Relaxed crystal structures

LiSrBeO(BO3) (P31c), relaxed in r2SCAN:
{"group": "P31c", "cell": {"a": 4.578, "c": 9.549}, "sites": [["Sr", "2b", "2/3", "1/3", 0.25], ["B", "2a", 0, 0, 0.011], ["Be", "2b", "1/3", "2/3", 0.0772], ["Li", "2b", "1/3", "2/3", 0.4291], ["O", "6c", 0.284, 0.9712, 0.0106], ["O", "2b", "1/3", "2/3", 0.2401]]}

LiBaBeO(BO3) (P31c), relaxed in r2SCAN:
{"group": "P31c", "cell": {"a": 4.657, "c": 9.812}, "sites": [["Ba", "2b", "2/3", "1/3", 0.25], ["B", "2a", 0, 0, 0.0101], ["Be", "2b", "1/3", "2/3", 0.0757], ["Li", "2b", "1/3", "2/3", 0.4274], ["O", "6c", 0.2775, 0.9663, 0.0094], ["O", "2b", "1/3", "2/3", 0.236]]}

Sr12Be17O29 (F-43m), relaxed in r2SCAN:
{"group": "F-43m", "cell": {"a": 14.564}, "sites": [["Sr", "24g", 0.4976, 0.25, 0.25], ["Sr", "24f", 0.2092, 0, 0], ["Be", "4a", 0, 0, 0], ["Be", "16e", 0.1412, 0.1412, 0.1412], ["Be", "16e", 0.3373, 0.3373, 0.3373], ["Be", "16e", 0.6622, 0.6622, 0.6622], ["Be", "16e", 0.8248, 0.8248, 0.8248], ["O", "16e", 0.0695, 0.0695, 0.0695], ["O", "48h", 0.1185, 0.1185, 0.2502], ["O", "48h", 0.618, 0.618, 0.7492], ["O", "4d", 0.75, 0.75, 0.75]]}

SrBe3O4 (P-62c), relaxed in HSEsol:
{"group": "P-62c", "cell": {"a": 4.553, "c": 8.846}, "sites": [["Sr", "2d", "2/3", "1/3", 0.25], ["Be", "2a", 0, 0, 0], ["Be", "4f", "1/3", "2/3", 0.0711], ["O", "6g", 0.3349, 0, 0], ["O", "2c", "1/3", "2/3", 0.25]]}
